Relaxed structures: P63/mmc BN(0001) on Pnma ScAlO3(110)

8 cells of BN(0001) on 1 of ScAlO3(110), with [11-20] along [001]; the film is strained by +2.5% and −1.6% in the plane and +0.6% along its normal. The learned potential PET-MAD placed the film on the substrate, for up to three pairs of terminations. DFT then relaxed up to 6 Å on each side of the interface, with the rest of the substrate held and the rest of the film rigid, and the same atoms of each slab alone.

The interface (18 Al, 48 B, 48 N, 54 O and 18 Sc atoms), relaxed in r2SCAN+rVV10:
186
Lattice="4.9255 0 0 0 8.8816 0 0 0 51.2" pbc="T T F"
O 1.853 6.829 6.536
Sc 0.083 6.394 7.03
O 4.201 8.263 6.979
O 3.869 4.434 7.126
Al 2.651 7.757 7.788
Al 0.103 3.493 8.021
O 1.282 2.21 8.132
Sc 0.035 0.516 8.508
O 0.82 5.021 8.638
O 3.518 6.539 8.847
Sc 2.766 4.671 8.944
O 1.039 7.615 8.902
O 2.977 0.311 8.98
O 3.895 2.799 9.237
Al 2.361 1.868 9.801
Al 0.09 6.303 9.913
O 0.885 0.933 10.445
O 1.83 3.464 10.64
Sc 2.368 8.005 10.665
O 4.013 4.973 10.857
O 1.533 6.104 11.019
O 4.342 7.624 11.111
Sc 4.799 3.058 11.228
O 3.37 1.282 11.403
Al 2.453 4.769 11.937
Al 4.916 0.327 11.98
O 1.522 8.266 12.541
Sc 0.104 6.443 12.735
O 0.585 1.919 12.848
O 3.404 3.487 13.007
O 0.941 4.528 13.053
O 3.048 6.096 13.212
Sc 2.567 1.573 13.325
O 3.984 8.63 13.518
Al 0 3.24 14.086
Al 2.463 7.68 14.086
O 0.941 6.73 14.654
Sc 2.359 4.907 14.847
O 1.878 0.383 14.96
O 3.984 1.951 15.12
O 1.522 2.992 15.165
O 4.34 4.56 15.324
Sc 4.822 0.036 15.437
O 3.404 7.094 15.631
Al 2.463 1.703 16.198
Al 0 6.144 16.198
O 1.522 5.194 16.766
Sc 0.104 3.37 16.959
O 0.585 7.729 17.073
O 3.404 0.415 17.232
O 0.941 1.456 17.277
O 3.048 3.023 17.436
Sc 2.567 7.382 17.55
O 3.984 5.558 17.743
Al 0 0.167 18.311
Al 2.463 4.608 18.311
O 0.941 3.658 18.878
Sc 2.359 1.834 19.072
O 1.878 6.193 19.185
O 3.984 7.76 19.344
O 1.522 8.802 19.39
O 4.34 1.488 19.549
Sc 4.822 5.846 19.662
O 3.404 4.022 19.855
Al 0.012 3.076 20.418
Al 2.469 7.515 20.457
O 1.562 2.119 20.985
Sc 0.126 0.35 21.168
O 0.579 4.661 21.295
O 3.388 6.194 21.399
O 0.903 7.309 21.544
Sc 2.556 4.275 21.72
O 3.098 8.813 21.758
O 4.048 2.452 21.945
Al 4.826 5.97 22.529
Al 2.568 1.527 22.593
O 1.02 0.606 23.143
O 1.937 3.071 23.393
Sc 2.184 7.623 23.412
O 3.852 4.641 23.461
O 1.419 5.756 23.567
O 4.105 7.23 23.833
Sc 4.882 2.873 23.888
O 3.641 1.171 24.252
Al 4.834 8.784 24.38
Al 2.291 4.49 24.55
O 1.132 7.87 25.215
O 0.73 4.056 25.352
Sc 0.068 5.967 25.533
O 3.099 5.315 25.879
B 3.069 5.256 27.481
N 4.351 6.028 27.821
N 3.089 3.777 27.872
N 1.84 6.023 27.9
N 3.095 8.234 27.947
B 3.092 0.825 28.011
N 4.326 1.571 28.031
B 1.869 3.047 28.038
B 4.314 3.051 28.03
B 1.857 7.482 27.982
B 4.33 7.495 28.001
B 0.633 0.826 28.092
N 1.862 1.571 28.055
N 0.628 3.792 28.148
B 0.64 5.251 28.06
N 0.63 8.239 28.116
N 0.687 0.775 31.269
N 3.149 0.775 31.267
B 1.918 1.527 31.267
B 4.381 1.526 31.268
N 1.915 2.996 31.265
N 4.378 2.995 31.267
B 0.684 3.745 31.257
B 3.147 3.747 31.259
N 0.684 5.216 31.253
N 3.148 5.216 31.259
B 1.917 5.965 31.255
B 4.378 5.966 31.258
N 1.917 7.435 31.26
N 4.379 7.437 31.258
B 0.686 8.187 31.262
B 3.147 8.187 31.264
B 0.747 0.851 34.532
B 3.21 0.851 34.532
N 1.979 1.602 34.532
N 4.442 1.602 34.532
B 1.979 3.072 34.532
B 4.441 3.072 34.532
N 0.748 3.822 34.532
N 3.21 3.822 34.532
B 0.747 5.292 34.532
B 3.21 5.292 34.532
N 1.979 6.043 34.532
N 4.442 6.043 34.532
B 1.979 7.513 34.532
B 4.441 7.513 34.532
N 0.748 8.263 34.532
N 3.21 8.263 34.532
N 0.745 0.847 37.787
N 3.208 0.847 37.787
B 1.977 1.598 37.787
B 4.44 1.598 37.787
N 1.977 3.068 37.787
N 4.439 3.068 37.787
B 0.745 3.818 37.787
B 3.208 3.818 37.787
N 0.745 5.288 37.787
N 3.208 5.288 37.787
B 1.977 6.039 37.787
B 4.44 6.039 37.787
N 1.977 7.509 37.787
N 4.439 7.509 37.787
B 0.745 8.259 37.787
B 3.208 8.259 37.787
B 0.753 0.867 41.152
B 3.216 0.867 41.152
N 1.984 1.618 41.154
N 4.447 1.618 41.154
B 1.984 3.087 41.152
B 4.447 3.087 41.152
N 0.753 3.838 41.154
N 3.216 3.838 41.154
B 0.753 5.308 41.152
B 3.216 5.308 41.152
N 1.984 6.059 41.154
N 4.447 6.059 41.154
B 1.984 7.528 41.152
B 4.447 7.528 41.152
N 0.753 8.279 41.154
N 3.216 8.279 41.154
N 0.755 0.841 44.506
N 3.218 0.841 44.506
B 1.987 1.591 44.505
B 4.45 1.591 44.505
N 1.987 3.061 44.506
N 4.449 3.061 44.506
B 0.756 3.811 44.505
B 3.219 3.811 44.505
N 0.755 5.282 44.506
N 3.218 5.282 44.506
B 1.987 6.032 44.505
B 4.45 6.032 44.505
N 1.987 7.502 44.506
N 4.449 7.502 44.506
B 0.756 8.252 44.505
B 3.219 8.252 44.505

The strained slab of P63/mmc BN(0001) alone (48 B and 48 N atoms), relaxed in r2SCAN+rVV10:
96
Lattice="4.9255 0 0 0 8.8816 0 0 0 30.24" pbc="T T F"
B 0.738 0.839 6.776
B 3.2 0.84 6.776
N 1.968 1.59 6.776
N 4.432 1.59 6.776
B 1.968 3.06 6.777
B 4.432 3.06 6.777
N 0.737 3.81 6.777
N 3.2 3.81 6.777
B 0.738 5.28 6.776
B 3.201 5.28 6.777
N 1.969 6.031 6.776
N 4.431 6.031 6.776
B 1.969 7.501 6.776
B 4.431 7.501 6.777
N 0.737 8.251 6.776
N 3.2 8.252 6.777
N 0.733 0.799 10.119
N 3.196 0.799 10.119
B 1.965 1.55 10.119
B 4.427 1.55 10.119
N 1.965 3.019 10.119
N 4.427 3.019 10.119
B 0.733 3.77 10.119
B 3.196 3.77 10.119
N 0.733 5.24 10.119
N 3.196 5.24 10.119
B 1.965 5.99 10.119
B 4.428 5.991 10.119
N 1.964 7.46 10.119
N 4.428 7.46 10.119
B 0.733 8.211 10.119
B 3.196 8.21 10.119
B 0.721 0.818 13.49
B 3.184 0.818 13.49
N 1.953 1.569 13.49
N 4.416 1.569 13.49
B 1.953 3.038 13.49
B 4.415 3.038 13.49
N 0.721 3.789 13.49
N 3.184 3.789 13.49
B 0.721 5.259 13.49
B 3.184 5.259 13.49
N 1.953 6.009 13.49
N 4.416 6.009 13.49
B 1.953 7.479 13.49
B 4.415 7.479 13.49
N 0.721 8.23 13.49
N 3.184 8.23 13.49
N 0.719 0.814 16.745
N 3.182 0.814 16.745
B 1.951 1.565 16.745
B 4.413 1.565 16.745
N 1.95 3.034 16.745
N 4.413 3.034 16.745
B 0.719 3.785 16.745
B 3.182 3.785 16.745
N 0.719 5.255 16.745
N 3.182 5.255 16.745
B 1.951 6.006 16.745
B 4.413 6.006 16.745
N 1.95 7.475 16.745
N 4.413 7.475 16.745
B 0.719 8.226 16.745
B 3.182 8.226 16.745
B 0.727 0.834 20.11
B 3.19 0.834 20.11
N 1.958 1.585 20.112
N 4.421 1.585 20.112
B 1.958 3.054 20.11
B 4.421 3.054 20.11
N 0.727 3.805 20.112
N 3.19 3.805 20.112
B 0.727 5.274 20.11
B 3.19 5.274 20.11
N 1.958 6.025 20.112
N 4.421 6.025 20.112
B 1.958 7.495 20.11
B 4.421 7.495 20.11
N 0.727 8.246 20.112
N 3.19 8.246 20.112
N 0.729 0.807 23.464
N 3.192 0.807 23.464
B 1.961 1.558 23.463
B 4.424 1.558 23.463
N 1.96 3.028 23.464
N 4.423 3.028 23.464
B 0.73 3.778 23.463
B 3.192 3.778 23.463
N 0.729 5.248 23.464
N 3.192 5.248 23.464
B 1.961 5.998 23.463
B 4.424 5.998 23.463
N 1.96 7.469 23.464
N 4.423 7.469 23.464
B 0.73 8.219 23.463
B 3.192 8.219 23.463

The interface (18 Al, 48 B, 48 N, 54 O and 18 Sc atoms), relaxed in r2SCAN+rVV10:
186
Lattice="4.9255 0 0 0 8.8816 0 0 0 51.84" pbc="T T F"
O 2.222 8.846 6.657
Sc 2.658 1.879 6.841
O 4.632 1.795 7.003
O 3.269 3.928 7.275
Al 4.838 3.369 7.997
Al 2.444 7.834 8.027
O 1.549 2.369 8.492
O 0.601 4.911 8.63
Sc 0.146 0.689 8.725
O 3.297 6.521 8.834
O 0.899 7.657 8.896
O 3.107 0.279 9.116
Sc 2.523 4.582 9.051
O 4.035 2.71 9.496
Al 4.898 6.27 9.805
Al 2.482 1.861 10.078
O 0.993 0.883 10.584
O 1.874 3.455 10.835
Sc 2.352 7.919 10.788
O 3.973 5.014 10.941
O 1.473 6.071 11.024
O 4.327 7.622 11.179
Sc 4.834 3.153 11.366
O 3.418 1.281 11.558
Al 2.46 4.788 12.031
Al 4.923 0.325 12.086
O 1.522 8.266 12.64
Sc 0.104 6.443 12.834
O 0.585 1.919 12.947
O 3.404 3.487 13.106
O 0.941 4.528 13.152
O 3.048 6.096 13.311
Sc 2.567 1.573 13.424
O 3.984 8.63 13.617
Al 0 3.24 14.185
Al 2.463 7.68 14.185
O 0.941 6.73 14.753
Sc 2.359 4.907 14.946
O 1.878 0.383 15.059
O 3.984 1.951 15.218
O 1.522 2.992 15.264
O 4.34 4.56 15.423
Sc 4.822 0.036 15.536
O 3.404 7.094 15.73
Al 2.463 1.703 16.297
Al 0 6.144 16.297
O 1.522 5.194 16.865
Sc 0.104 3.37 17.058
O 0.585 7.729 17.172
O 3.404 0.415 17.331
O 0.941 1.456 17.376
O 3.048 3.023 17.535
Sc 2.567 7.382 17.649
O 3.984 5.558 17.842
Al 0 0.167 18.41
Al 2.463 4.608 18.41
O 0.941 3.658 18.977
Sc 2.359 1.834 19.171
O 1.878 6.193 19.284
O 3.984 7.76 19.443
O 1.522 8.802 19.488
O 4.34 1.488 19.648
Sc 4.822 5.846 19.761
O 3.404 4.022 19.954
Al 0.004 3.079 20.51
Al 2.465 7.5 20.567
O 1.511 2.124 21.041
Sc 0.091 0.256 21.233
O 0.597 4.667 21.412
O 3.449 6.217 21.573
O 0.951 7.274 21.658
Sc 2.569 4.361 21.802
O 3.053 8.831 21.766
O 3.941 2.514 22.014
Al 2.448 1.544 22.529
Al 0.022 6.015 22.796
O 0.894 0.694 23.111
O 1.817 3.134 23.451
Sc 2.396 7.709 23.546
O 4.029 4.622 23.7
O 1.622 5.764 23.769
Sc 4.79 2.704 23.877
O 4.322 7.372 23.972
O 3.381 1.026 24.118
Al 0.079 0.035 24.607
Al 2.476 4.445 24.553
O 1.641 8.347 25.328
O 0.305 1.616 25.595
Sc 2.276 1.479 25.819
O 2.671 3.434 25.92
N 2.432 1.583 28.351
B 1.188 0.828 28.537
B 3.677 0.831 28.517
B 2.438 3.087 28.462
B 1.203 5.278 28.532
B 3.666 5.277 28.544
N 2.434 6.029 28.509
N 4.897 6.03 28.539
B 2.431 7.494 28.496
B 4.899 7.493 28.526
N 3.666 8.25 28.489
N 4.894 1.587 28.625
B 4.896 3.066 28.585
N 1.201 3.81 28.557
N 3.669 3.812 28.604
N 1.202 8.25 28.554
N 1.22 0.784 31.814
N 3.682 0.784 31.813
B 2.451 1.535 31.82
B 4.914 1.536 31.815
N 2.451 3.004 31.818
N 4.914 3.005 31.821
B 1.219 3.755 31.817
B 3.682 3.755 31.816
N 1.22 5.225 31.818
N 3.682 5.225 31.819
B 2.451 5.975 31.817
B 4.914 5.975 31.817
N 2.451 7.446 31.815
N 4.913 7.446 31.815
B 1.219 8.195 31.814
B 3.682 8.196 31.816
B 1.219 0.839 35.093
B 3.682 0.839 35.093
N 2.45 1.59 35.093
N 4.913 1.59 35.093
B 2.45 3.06 35.093
B 4.913 3.06 35.093
N 1.219 3.811 35.093
N 3.682 3.811 35.093
B 1.219 5.28 35.093
B 3.682 5.28 35.093
N 2.45 6.031 35.093
N 4.913 6.031 35.093
B 2.45 7.501 35.093
B 4.913 7.501 35.093
N 1.219 8.252 35.093
N 3.682 8.252 35.093
N 1.217 0.836 38.348
N 3.679 0.836 38.348
B 2.448 1.586 38.348
B 4.911 1.586 38.348
N 2.448 3.056 38.348
N 4.911 3.056 38.348
B 1.217 3.807 38.348
B 3.68 3.807 38.348
N 1.217 5.276 38.348
N 3.679 5.276 38.348
B 2.448 6.027 38.348
B 4.911 6.027 38.348
N 2.448 7.497 38.348
N 4.911 7.497 38.348
B 1.217 8.248 38.348
B 3.68 8.248 38.348
B 1.225 0.855 41.713
B 3.687 0.855 41.713
N 2.456 1.606 41.715
N 4.919 1.606 41.715
B 2.456 3.076 41.713
B 4.919 3.076 41.713
N 1.225 3.827 41.715
N 3.687 3.827 41.715
B 1.225 5.296 41.713
B 3.687 5.296 41.713
N 2.456 6.047 41.715
N 4.919 6.047 41.715
B 2.456 7.516 41.713
B 4.919 7.516 41.713
N 1.225 8.267 41.715
N 3.687 8.267 41.715
N 1.227 0.829 45.067
N 3.69 0.829 45.067
B 2.459 1.579 45.066
B 4.922 1.579 45.066
N 2.458 3.049 45.067
N 4.921 3.049 45.067
B 1.227 3.8 45.066
B 3.69 3.8 45.066
N 1.227 5.27 45.067
N 3.69 5.27 45.067
B 2.459 6.02 45.066
B 4.922 6.02 45.066
N 2.458 7.49 45.067
N 4.921 7.49 45.067
B 1.227 8.24 45.066
B 3.69 8.24 45.066
